Relaxed structures from a DFT study of N on O's site in amorphous In-Ga-Zn oxide (In:Ga:Zn = 2:1:1)

They can include metastable forms and reference structures, such as a clean host or a free molecule. Learned potentials proposed many of the starting structures, and made any amorphous part.

A periodic cell (Ga18In36NO98Zn18, charge +1), relaxed in r2SCAN:
171
Lattice="12.999 0 0 0 12.999 0 0 0 12.999" pbc="T T T"
In 6.65 0.397 0.137
O 5.51 9.931 0.089
In 10.019 5.156 0.235
O 9.577 9.387 0.254
O 7.867 11.628 0.383
O 0.719 10.394 0.503
Zn 0.407 1.425 0.639
In 3.7 2.532 0.604
In 10.361 1.213 0.779
In 6.569 3.678 0.841
O 8.089 5.05 0.826
In 2.397 11.928 0.846
In 0.57 4.967 0.927
O 10.746 12.173 0.9
O 4.594 4.361 1.046
In 0.175 8.325 1.155
O 5.525 1.642 1.345
O 12.735 3.107 1.387
Ga 7.807 6.745 1.641
O 8.405 0.88 1.662
O 12.387 6.434 1.692
Zn 3.865 8.001 1.787
Zn 5.429 10.756 1.786
O 0.735 12.927 1.795
In 12.33 11.292 1.878
O 9.716 6.74 1.994
O 1.978 7.767 2.033
Ga 8.346 12.018 2.157
In 9.784 8.97 2.268
O 3.853 11.922 2.348
O 7.639 8.701 2.354
O 11.863 9.294 2.426
O 2.935 2.029 2.646
O 11.051 1.313 2.83
O 1.73 4.875 2.78
O 6.625 11.873 2.801
Zn 4.68 0.741 2.892
O 7.174 3.66 2.884
O 6.495 6.477 2.957
O 4.838 9.174 2.978
Ga 12.005 2.872 3.109
O 9.578 11.056 3.105
Zn 1.483 0.756 3.364
In 7.944 1.898 3.481
In 11.268 6.316 3.458
Ga 1.751 6.638 3.477
Ga 2.178 3.372 3.731
Ga 6.331 8.276 3.672
O 11.151 4.277 3.862
Zn 3.735 10.684 3.931
O 12.556 11.379 4.034
O 0.531 2.403 4.12
Ga 6.959 5.037 4.053
O 5.983 1.246 4.281
O 0.146 6.884 4.315
In 10.749 12.706 4.263
O 3.271 6.836 4.45
O 10.042 8.553 4.404
O 8.62 0.154 4.522
O 2.249 12.745 4.718
Zn 11.678 9.683 4.774
O 2.476 9.662 4.945
Zn 9.021 10.236 4.917
In 6.642 12.201 4.934
O 9.087 2.771 5.062
O 8.268 5.74 5.198
O 3.009 3.566 5.33
O 5.67 4.545 5.276
O 7.191 10.13 5.253
O 4.718 11.647 5.316
Zn 3.875 5.298 5.424
O 5.901 7.843 5.442
In 1.146 11.163 5.534
Zn 5.449 2.627 5.564
O 10.948 6.306 5.762
Zn 9.296 7.383 5.804
O 10.433 11.156 5.798
O 11.58 0.583 5.945
In 10.135 4.34 5.907
Zn 12.871 2.006 5.995
In 3.662 8.234 6.024
Ga 3.543 12.846 6.05
Ga 12.66 7.027 6.084
O 12.569 8.842 6.282
In 8.62 1.308 6.397
Zn 6.796 6.343 6.479
O 4.287 1.388 6.73
Ga 6.679 9.243 6.807
O 7.179 12.762 6.931
O 6.926 2.403 7.033
O 1.284 1.413 7.08
Zn 2.691 2.656 7.082
O 11.835 3.34 7.119
O 3.699 6.314 7.141
O 0.676 6.092 7.241
O 8.083 7.977 7.219
O 2.633 11.739 7.212
Ga 11.243 12.148 7.205
O 12.997 11.45 7.306
O 4.995 8.999 7.621
O 9.056 4.375 7.737
O 2.31 8.828 7.816
Zn 0.47 9.542 7.84
O 9.846 0.544 7.879
O 6.318 5.383 8.025
Ga 7.272 3.827 8.132
In 5.746 0.93 8.281
Zn 11.267 1.931 8.386
O 7.31 10.25 8.413
In 8.491 11.983 8.426
O 2.467 3.994 8.531
In 0 4.589 8.517
In 1.254 12.9 8.507
In 4.418 4.823 8.603
In 2.201 6.874 8.559
In 3.598 10.407 8.587
O 10.366 11.016 8.566
O 5.346 2.929 9.072
O 4.828 12.125 9.101
O 12.248 0.406 9.219
O 11.208 5.442 9.264
In 8.415 8.668 9.325
Ga 9.602 4.535 9.547
Zn 5.225 7.796 9.478
O 2.686 1.041 9.59
O 12.94 9.3 9.646
O 7.379 0.299 9.665
Ga 11.283 10.002 9.776
O 7.871 3.614 9.89
O 1.999 11.358 9.871
O 10.372 2.779 9.959
O 0.739 6.328 9.962
O 3.911 6.378 9.961
O 0.28 3.277 10.127
O 7.016 7.402 10.108
O 10.336 8.44 10.057
O 4.833 9.563 10.321
In 2.289 2.859 10.403
In 6.292 11.197 10.369
In 8.566 1.787 10.69
In 11.617 6.848 10.715
Ga 11.561 0.026 10.858
Zn 5.879 3.268 10.894
In 3.515 12.644 10.916
O 8.106 10.26 10.98
O 9.291 5.693 11.155
O 2.442 8.475 11.165
O 11.644 11.174 11.216
In 1.067 10.075 11.321
O 9.746 0.186 11.38
In 11.764 3.182 11.513
O 3.905 3.481 11.55
Ga 7.502 6.22 11.46
Ga 1.475 6.98 11.525
O 5.463 12.515 11.746
O 6.154 5.022 11.755
Ga 4.073 9.192 12.028
O 12.914 7.909 12.104
O 12.094 1.179 12.219
O 7.081 2.236 12.179
O 3.058 10.806 12.242
O 11.897 5.172 12.276
In 4.169 5.56 12.303
In 9.716 11.212 12.287
O 1.847 1.864 12.46
O 1.995 5.559 12.551
N 2.897 0.743 12.699
O 10.08 3.038 12.858
O 7.452 7.354 12.92
In 7.474 9.388 12.933
O 4.249 7.548 12.985

A periodic cell (Ga18In36NO98Zn18, charge +1), relaxed in HSE06:
171
Lattice="12.999 0 0 0 12.999 0 0 0 12.999" pbc="T T T"
In 6.656 0.398 0.108
O 5.517 9.918 0.099
In 9.988 5.14 0.215
O 9.534 9.416 0.279
O 7.851 11.652 0.392
O 0.726 10.4 0.468
Zn 0.411 1.416 0.629
In 3.715 2.499 0.6
In 10.355 1.208 0.785
O 8.058 5.058 0.786
In 2.407 11.93 0.832
In 6.582 3.651 0.865
In 0.571 4.97 0.926
O 10.763 12.181 0.9
O 4.618 4.319 1.033
In 0.171 8.323 1.129
O 5.538 1.615 1.332
O 12.774 3.108 1.391
Ga 7.811 6.744 1.633
O 8.415 0.885 1.682
O 12.416 6.435 1.701
Zn 3.836 7.998 1.772
Zn 5.434 10.743 1.799
O 0.749 12.909 1.786
In 12.339 11.281 1.862
O 9.721 6.716 1.991
O 1.956 7.79 2.046
Ga 8.332 12.029 2.164
In 9.782 8.962 2.272
O 11.844 9.298 2.341
O 3.844 11.906 2.341
O 7.646 8.661 2.389
O 2.943 2.04 2.635
O 11.065 1.305 2.827
O 1.738 4.887 2.774
O 6.623 11.868 2.821
Zn 4.722 0.707 2.886
O 7.234 3.656 2.878
O 6.485 6.442 2.933
O 4.831 9.155 2.968
Ga 12.019 2.862 3.099
O 9.571 11.067 3.094
Zn 1.506 0.762 3.342
In 11.282 6.277 3.438
In 7.977 1.897 3.495
Ga 1.733 6.646 3.476
Ga 6.301 8.219 3.647
Ga 2.174 3.378 3.717
O 11.157 4.256 3.858
Zn 3.748 10.672 3.937
Ga 6.958 5.022 4.048
O 12.551 11.342 4.028
O 0.538 2.404 4.114
O 6.018 1.256 4.274
O 0.13 6.869 4.322
In 10.758 12.698 4.256
O 10.04 8.574 4.406
O 8.637 0.159 4.539
O 3.243 6.852 4.463
O 2.22 12.782 4.747
Zn 11.652 9.696 4.858
Zn 9.009 10.249 4.885
In 6.647 12.221 4.947
O 2.486 9.688 4.983
O 9.097 2.771 5.084
O 5.655 4.529 5.24
O 8.246 5.743 5.196
O 2.985 3.577 5.321
O 7.203 10.192 5.315
O 4.711 11.708 5.274
Zn 3.868 5.3 5.412
O 5.907 7.86 5.429
In 1.146 11.188 5.526
Zn 5.462 2.619 5.567
O 10.935 6.285 5.742
Zn 9.289 7.376 5.781
O 10.432 11.157 5.794
O 11.607 0.559 5.927
In 10.145 4.329 5.92
Zn 12.881 1.995 5.995
In 3.655 8.234 6.035
Ga 12.643 7 6.087
Ga 3.534 12.861 6.055
O 12.549 8.803 6.327
In 8.616 1.309 6.403
Zn 6.8 6.36 6.48
O 4.293 1.393 6.733
Ga 6.684 9.257 6.814
O 7.181 12.779 6.939
O 6.935 2.405 7.041
O 1.27 1.431 7.126
Zn 2.686 2.666 7.073
O 11.831 3.332 7.134
O 3.701 6.312 7.132
O 0.657 6.06 7.244
O 8.08 7.987 7.217
O 2.639 11.75 7.218
Ga 11.251 12.142 7.191
O 0.008 11.444 7.296
O 4.991 9.026 7.599
O 9.06 4.385 7.742
O 2.318 8.813 7.836
O 9.856 0.541 7.854
Zn 0.479 9.535 7.854
O 6.307 5.367 8.003
Ga 7.278 3.831 8.131
In 5.753 0.938 8.283
Zn 11.269 1.918 8.403
O 7.327 10.255 8.429
In 8.498 11.988 8.409
O 2.494 3.989 8.543
In 12.974 4.587 8.533
In 2.197 6.846 8.532
In 1.257 12.898 8.518
In 4.424 4.825 8.612
In 3.602 10.416 8.578
O 10.366 11.025 8.557
O 5.349 2.926 9.08
O 4.841 12.13 9.091
O 12.254 0.402 9.248
O 11.202 5.444 9.285
In 8.42 8.669 9.322
Zn 5.218 7.796 9.491
O 7.399 0.303 9.645
O 2.677 1.028 9.613
Ga 9.597 4.534 9.554
O 12.942 9.369 9.672
Ga 11.269 10.021 9.788
O 7.876 3.602 9.882
O 0.737 6.352 9.945
O 3.892 6.387 9.93
O 2.029 11.361 9.87
O 10.37 2.782 9.975
O 10.342 8.441 10.037
O 7.023 7.416 10.102
O 0.288 3.314 10.155
O 4.833 9.568 10.318
In 6.296 11.191 10.345
In 2.287 2.849 10.397
In 8.555 1.788 10.68
In 11.613 6.846 10.723
Ga 11.536 0.037 10.875
Zn 5.868 3.278 10.902
In 3.533 12.644 10.918
O 8.097 10.27 10.989
O 9.267 5.687 11.15
O 2.443 8.477 11.204
O 11.568 11.194 11.223
In 1.11 10.083 11.315
O 9.726 0.222 11.422
In 11.757 3.186 11.524
Ga 7.485 6.228 11.46
Ga 1.475 6.977 11.511
O 3.879 3.476 11.565
O 6.117 5.051 11.709
O 5.485 12.513 11.717
Ga 4.084 9.19 12.029
O 12.907 7.878 12.098
O 12.082 1.194 12.223
O 7.085 2.243 12.183
O 3.081 10.811 12.243
O 11.868 5.172 12.282
In 4.162 5.542 12.331
In 9.695 11.232 12.313
O 1.857 1.802 12.44
O 1.992 5.573 12.559
N 2.901 0.736 12.693
O 10.103 3.042 12.898
O 7.462 7.365 12.916
In 7.469 9.389 12.908
O 4.253 7.536 12.98

A periodic cell (Ga18In36NO98Zn18, net moment 1 μB), relaxed in r2SCAN:
171
Lattice="12.999 0 0 0 12.999 0 0 0 12.999" pbc="T T T"
O 5.562 9.989 0.044
In 6.646 0.458 0.178
O 9.583 9.475 0.331
Zn 0.719 1.384 0.427
O 7.888 11.717 0.368
In 3.521 2.584 0.515
O 0.708 10.329 0.534
In 0.586 4.685 0.759
In 10.593 1.282 0.922
In 6.495 3.716 0.87
In 2.337 11.797 0.93
O 10.791 12.229 0.862
O 4.514 4.375 1.025
O 8.238 4.928 0.974
In 0.141 8.201 1.136
O 5.396 1.686 1.271
O 12.358 2.893 1.368
O 12.468 6.236 1.576
O 8.476 0.95 1.676
Ga 7.944 6.69 1.674
Zn 3.836 8.024 1.752
Zn 5.462 10.79 1.768
O 0.665 12.917 1.772
In 12.288 11.236 1.9
O 1.973 7.782 2.038
Ga 8.386 12.086 2.144
O 9.738 6.86 2.193
O 7.619 8.741 2.334
In 9.769 9.016 2.367
O 11.861 9.222 2.391
O 3.858 11.911 2.352
O 2.911 1.989 2.665
O 1.693 4.768 2.71
O 6.656 11.917 2.785
Zn 4.633 0.813 2.864
O 7.059 3.637 2.917
O 6.551 6.46 2.923
O 4.838 9.183 2.939
O 10.969 1.266 3.02
O 9.608 11.129 3.122
Ga 11.976 2.806 3.181
Zn 1.444 0.717 3.332
In 11.347 6.195 3.343
Ga 1.763 6.538 3.383
In 7.963 1.91 3.489
Ga 6.319 8.256 3.623
Ga 2.181 3.334 3.738
O 11.137 4.226 3.912
Zn 3.769 10.689 3.938
O 0.535 2.376 4.129
Ga 6.947 5.038 4.074
O 12.523 11.332 4.066
O 0.161 6.806 4.24
O 5.962 1.271 4.256
O 3.241 6.791 4.422
In 10.756 12.693 4.387
O 9.958 8.722 4.52
O 8.593 0.154 4.584
O 2.192 12.725 4.72
Zn 11.599 9.735 4.931
In 6.606 12.26 4.945
O 2.523 9.655 4.953
Zn 8.967 10.37 4.984
O 9.038 2.787 5.075
O 8.258 5.75 5.21
O 3.006 3.559 5.334
O 5.666 4.564 5.312
O 7.141 10.2 5.281
O 4.684 11.714 5.309
Zn 3.865 5.29 5.425
O 5.897 7.851 5.404
In 1.147 11.108 5.536
Zn 5.445 2.632 5.567
O 10.948 6.334 5.713
Zn 9.288 7.404 5.771
In 10.109 4.367 5.879
O 10.418 11.2 5.919
O 11.644 0.58 6.047
Zn 12.939 1.993 6.013
Ga 12.673 7.017 5.998
In 3.685 8.215 6.003
Ga 3.485 12.893 6.049
O 12.658 8.824 6.248
In 8.589 1.317 6.423
Zn 6.8 6.371 6.499
O 4.288 1.397 6.758
Ga 6.69 9.293 6.827
O 6.898 2.405 7.018
O 11.833 3.354 7.033
O 7.156 12.767 6.991
O 1.384 1.388 7.055
Zn 2.73 2.699 7.122
O 3.739 6.324 7.135
O 0.699 6.104 7.18
O 8.064 7.997 7.223
O 2.652 11.744 7.231
O 0.03 11.389 7.315
Ga 11.296 12.181 7.34
O 5.011 9.005 7.625
O 9.043 4.317 7.706
O 2.346 8.812 7.833
O 9.815 0.564 7.893
Zn 0.504 9.506 7.854
O 6.375 5.399 8.062
Ga 7.255 3.789 8.162
In 5.76 0.92 8.311
Zn 11.266 1.936 8.304
In 12.927 4.634 8.408
O 7.316 10.29 8.432
O 2.543 4.045 8.538
In 2.215 6.841 8.538
In 8.499 12.029 8.529
In 1.288 12.905 8.512
In 4.477 4.849 8.629
In 3.607 10.424 8.61
O 10.37 11.014 8.643
O 12.217 0.304 9.068
O 5.415 2.954 9.073
O 11.163 5.511 9.159
O 4.786 12.168 9.178
In 8.39 8.713 9.34
Ga 9.622 4.496 9.485
Zn 5.215 7.846 9.453
O 12.926 9.197 9.629
O 7.362 0.323 9.759
O 2.54 1.083 9.776
O 0.254 3.184 9.836
Ga 11.287 9.938 9.792
O 10.439 2.784 9.881
O 7.917 3.563 9.902
O 0.752 6.28 9.945
O 1.975 11.358 9.894
O 3.936 6.409 9.966
O 6.991 7.445 10.134
O 10.294 8.416 10.093
O 4.831 9.601 10.321
In 2.231 2.994 10.443
In 6.271 11.262 10.472
In 11.613 6.821 10.677
In 8.684 1.803 10.815
Ga 11.636 12.916 10.766
Zn 5.928 3.262 10.914
O 8.079 10.26 11.019
In 3.45 12.663 11.008
O 9.814 0.036 11.119
O 9.26 5.648 11.086
O 2.424 8.519 11.16
O 11.761 11.09 11.225
In 1.008 10.082 11.326
In 11.935 3.017 11.395
Ga 7.495 6.246 11.433
O 3.951 3.503 11.487
Ga 1.46 7.021 11.493
O 6.191 5.029 11.834
O 5.404 12.598 11.809
Ga 4.078 9.217 12.02
O 12.304 1.049 12.073
O 11.86 5.007 12.149
O 12.858 7.884 12.068
O 7.101 2.281 12.222
In 4.156 5.596 12.292
O 3.051 10.802 12.269
In 9.72 11.251 12.284
O 10.026 2.742 12.555
O 1.425 3.029 12.638
O 2.038 5.747 12.615
N 2.738 0.661 12.838
O 7.611 7.298 12.948
In 9.958 4.835 12.967
O 4.335 7.597 12.969
In 7.505 9.355 12.992

A periodic cell (Ga18In36NO98Zn18, net moment 1 μB), relaxed in HSE06:
171
Lattice="12.999 0 0 0 12.999 0 0 0 12.999" pbc="T T T"
In 6.634 0.463 0.149
O 5.571 9.97 0.058
O 9.55 9.518 0.359
O 7.885 11.763 0.375
Zn 0.67 1.402 0.455
In 3.519 2.585 0.519
O 0.721 10.341 0.504
In 0.592 4.684 0.752
In 6.504 3.709 0.882
In 2.348 11.804 0.907
O 10.826 12.254 0.852
In 10.561 1.286 0.958
O 4.534 4.359 1.013
O 8.238 4.936 0.955
In 0.135 8.196 1.115
O 5.404 1.677 1.259
O 12.325 2.892 1.371
O 12.489 6.229 1.574
O 8.483 0.962 1.712
Ga 7.962 6.698 1.671
Zn 3.81 8.016 1.74
Zn 5.457 10.773 1.782
O 0.692 12.907 1.767
In 12.304 11.238 1.885
O 1.948 7.782 2.039
O 9.736 6.878 2.235
Ga 8.361 12.101 2.159
O 7.619 8.728 2.349
O 11.85 9.239 2.313
O 3.84 11.894 2.348
In 9.769 9.027 2.379
O 2.923 1.996 2.668
O 1.689 4.772 2.711
O 6.643 11.912 2.802
Zn 4.65 0.799 2.851
O 7.098 3.639 2.909
O 6.557 6.444 2.905
O 4.826 9.163 2.933
O 10.984 1.253 3.037
O 9.597 11.145 3.116
Ga 11.975 2.799 3.186
Zn 1.469 0.719 3.326
In 11.351 6.164 3.318
Ga 1.737 6.542 3.384
In 7.963 1.911 3.509
Ga 6.301 8.224 3.603
Ga 2.177 3.337 3.733
O 11.136 4.217 3.916
Zn 3.773 10.678 3.942
O 0.537 2.377 4.123
Ga 6.943 5.034 4.067
O 12.517 11.309 4.062
O 0.133 6.797 4.24
O 5.976 1.275 4.253
O 3.205 6.801 4.434
In 10.759 12.683 4.393
O 9.96 8.742 4.527
O 8.593 0.155 4.596
O 2.175 12.75 4.751
O 2.528 9.673 4.988
Zn 11.586 9.748 5.006
Zn 8.961 10.383 4.964
In 6.603 12.269 4.955
O 9.044 2.779 5.087
O 8.242 5.749 5.21
O 2.987 3.567 5.329
O 5.652 4.553 5.279
O 7.148 10.24 5.327
O 4.68 11.743 5.284
Zn 3.859 5.293 5.414
O 5.893 7.863 5.389
In 1.147 11.127 5.529
Zn 5.449 2.626 5.57
O 10.933 6.312 5.72
Zn 9.287 7.402 5.755
In 10.101 4.361 5.881
O 10.414 11.208 5.926
O 11.659 0.563 6.043
Zn 12.944 1.985 6.013
Ga 12.653 6.99 6.001
In 3.683 8.214 6.008
Ga 3.489 12.892 6.059
O 12.637 8.786 6.287
In 8.581 1.313 6.423
Zn 6.808 6.387 6.502
O 4.293 1.393 6.763
Ga 6.694 9.304 6.837
O 6.903 2.403 7.019
O 11.827 3.348 7.042
O 7.154 12.775 6.995
O 1.369 1.407 7.099
Zn 2.731 2.7 7.114
O 3.741 6.325 7.127
O 0.685 6.07 7.175
O 8.059 8.007 7.224
O 2.658 11.753 7.244
O 0.042 11.378 7.301
Ga 11.311 12.177 7.341
O 5.011 9.022 7.613
O 9.039 4.319 7.706
O 2.356 8.797 7.848
O 9.813 0.563 7.873
Zn 0.515 9.495 7.863
O 6.369 5.384 8.044
Ga 7.253 3.783 8.164
In 5.771 0.922 8.31
Zn 11.255 1.92 8.299
In 12.896 4.632 8.413
O 2.583 4.032 8.547
In 2.213 6.815 8.509
O 7.333 10.294 8.45
In 8.508 12.032 8.51
In 1.295 12.905 8.521
In 4.487 4.854 8.635
In 3.61 10.427 8.604
O 10.373 11.024 8.643
O 12.219 0.288 9.067
O 5.43 2.953 9.075
O 11.156 5.51 9.177
O 4.8 12.169 9.166
In 8.396 8.714 9.344
Ga 9.617 4.489 9.479
Zn 5.208 7.852 9.452
O 7.379 0.32 9.739
O 12.933 9.256 9.652
O 2.519 1.072 9.813
Ga 11.28 9.952 9.808
O 10.444 2.785 9.88
O 0.28 3.246 9.874
O 7.928 3.54 9.893
O 0.747 6.315 9.919
O 3.926 6.416 9.941
O 1.999 11.362 9.892
O 6.995 7.453 10.125
O 10.303 8.412 10.07
O 4.831 9.607 10.317
In 2.247 2.991 10.44
In 6.285 11.25 10.442
In 11.614 6.817 10.677
In 8.682 1.792 10.805
Ga 11.628 12.916 10.767
Zn 5.929 3.272 10.918
O 8.075 10.26 11.032
In 3.478 12.653 10.997
O 9.811 0.049 11.129
O 9.232 5.636 11.069
O 2.42 8.525 11.192
O 11.717 11.1 11.239
In 1.041 10.096 11.321
In 11.928 3.007 11.385
Ga 7.481 6.26 11.433
O 3.945 3.508 11.489
Ga 1.462 7.021 11.474
O 6.179 5.046 11.821
O 5.431 12.58 11.777
O 12.34 1.061 12.03
Ga 4.088 9.218 12.019
O 12.848 7.844 12.066
O 7.109 2.285 12.224
O 11.827 4.98 12.15
In 4.151 5.588 12.304
O 3.073 10.806 12.264
In 9.711 11.278 12.307
O 10.021 2.703 12.55
O 2.036 5.741 12.59
O 1.457 3.023 12.706
N 2.808 0.647 12.832
In 9.917 4.78 12.909
O 7.632 7.308 12.944
O 4.328 7.589 12.961
In 7.505 9.357 12.985

A periodic cell (Ga18In36NO98Zn18, charge -1), relaxed in r2SCAN:
171
Lattice="12.999 0 0 0 12.999 0 0 0 12.999" pbc="T T T"
In 7.472 9.355 0.026
O 5.529 9.984 0.091
In 6.641 0.449 0.184
In 10.117 4.664 0.259
O 9.56 9.452 0.332
O 7.879 11.715 0.392
In 3.578 2.461 0.541
O 0.714 10.336 0.494
In 0.503 4.748 0.739
In 10.585 1.283 0.893
In 6.495 3.721 0.887
O 8.246 4.931 0.935
In 2.436 11.872 0.914
O 10.735 12.217 0.88
O 4.484 4.309 1.035
In 0.134 8.261 1.104
O 5.449 1.666 1.345
O 11.752 3.423 1.402
O 12.437 6.329 1.59
O 8.478 0.967 1.69
Ga 7.948 6.67 1.679
O 0.667 12.93 1.693
Zn 3.816 8.062 1.761
Zn 5.493 10.796 1.813
In 12.323 11.275 1.856
O 1.952 7.834 2.046
O 9.721 6.863 2.226
Ga 8.4 12.106 2.156
O 7.612 8.768 2.361
In 9.761 9.037 2.373
O 11.852 9.272 2.385
O 3.9 11.921 2.394
O 2.914 2.007 2.682
O 1.64 4.803 2.673
O 6.682 11.926 2.829
Zn 4.638 0.798 2.921
O 7.089 3.675 2.931
O 6.555 6.459 2.932
O 11.02 1.289 2.97
O 4.834 9.19 2.963
O 9.601 11.143 3.147
Ga 11.839 2.926 3.19
Zn 1.386 0.752 3.257
In 11.345 6.254 3.377
Ga 1.737 6.572 3.37
In 7.956 1.93 3.503
Ga 6.312 8.249 3.623
Ga 2.135 3.367 3.702
O 0.46 2.434 4.021
Zn 3.792 10.713 3.967
O 12.541 11.375 4.036
O 11.127 4.327 4.064
Ga 6.946 5.056 4.111
O 5.984 1.299 4.288
O 0.153 6.848 4.261
O 3.224 6.815 4.407
In 10.774 12.721 4.359
O 9.966 8.741 4.524
O 8.621 0.196 4.599
O 2.181 12.792 4.673
Zn 11.62 9.771 4.88
O 2.534 9.695 4.968
Zn 8.982 10.397 5.004
In 6.633 12.295 4.984
O 9.027 2.839 5.088
O 2.892 3.624 5.323
O 5.627 4.572 5.302
O 8.237 5.797 5.253
O 7.16 10.247 5.336
O 4.688 11.798 5.307
Zn 3.825 5.308 5.422
O 5.889 7.877 5.404
In 1.153 11.169 5.508
Zn 5.481 2.656 5.6
O 10.938 6.413 5.802
Zn 9.284 7.46 5.814
O 10.451 11.232 5.901
O 11.641 0.633 6.01
Zn 12.922 2.062 5.966
In 10.092 4.426 5.951
Ga 12.67 7.082 6.021
In 3.692 8.24 6.001
Ga 3.46 12.968 6.023
O 12.683 8.896 6.223
In 8.624 1.358 6.443
Zn 6.783 6.436 6.525
O 4.284 1.458 6.755
Ga 6.698 9.365 6.878
O 1.376 1.4 6.982
O 11.835 3.411 7.031
O 7.194 12.804 7.019
O 6.918 2.442 7.052
Zn 2.691 2.741 7.108
O 3.736 6.359 7.129
O 0.712 6.169 7.178
O 2.662 11.79 7.206
O 8.048 8.049 7.26
O 0.042 11.454 7.29
Ga 11.302 12.23 7.318
O 5.021 9.048 7.632
O 9.035 4.346 7.76
O 2.359 8.852 7.829
Zn 0.523 9.571 7.831
O 9.861 0.606 7.902
O 6.36 5.426 8.057
Ga 7.251 3.826 8.212
In 5.762 0.954 8.31
Zn 11.348 2.006 8.349
In 12.892 4.738 8.425
O 2.547 4.067 8.529
O 7.329 10.357 8.487
In 1.3 12.947 8.487
In 4.466 4.87 8.62
In 2.228 6.887 8.555
In 3.612 10.462 8.598
O 10.391 11.043 8.636
In 8.54 12.108 8.611
O 12.234 0.322 9.07
O 5.42 2.991 9.1
O 11.128 5.573 9.192
O 4.795 12.189 9.167
In 8.363 8.736 9.387
Ga 9.621 4.519 9.55
Zn 5.241 7.831 9.52
O 12.969 9.291 9.612
O 2.57 1.139 9.708
O 0.188 3.134 9.698
O 7.34 0.414 9.757
Ga 11.303 9.947 9.783
O 10.437 2.806 9.898
O 0.797 6.223 9.919
O 2.006 11.412 9.882
O 7.907 3.641 9.959
O 3.949 6.415 9.973
O 10.276 8.459 10.106
O 7.022 7.404 10.179
O 4.828 9.591 10.335
In 2.155 3.026 10.415
In 6.26 11.255 10.454
Ga 11.549 12.898 10.713
In 8.67 1.851 10.844
Zn 5.865 3.283 10.948
In 11.363 6.776 10.856
In 3.462 12.732 11.003
O 9.72 12.973 11.017
O 8.043 10.247 11.059
O 9.318 5.666 11.191
O 2.389 8.501 11.168
O 11.716 11.096 11.235
In 1.047 10.127 11.314
In 11.987 3.046 11.395
O 3.844 3.507 11.525
Ga 7.535 6.2 11.505
Ga 1.372 7.019 11.47
O 5.425 12.586 11.797
O 6.16 5.032 11.88
O 12.777 7.871 12.044
Ga 4.055 9.21 12.032
O 12.157 1.007 12.075
O 11.829 5.047 12.136
O 7.038 2.29 12.233
In 4.102 5.583 12.334
O 3.05 10.799 12.253
In 9.701 11.232 12.286
O 9.952 2.677 12.495
O 0.977 3.085 12.483
O 1.994 5.792 12.64
N 2.727 0.674 12.787
Zn 0.88 1.127 12.921
O 7.551 7.302 12.989
O 4.315 7.592 12.987
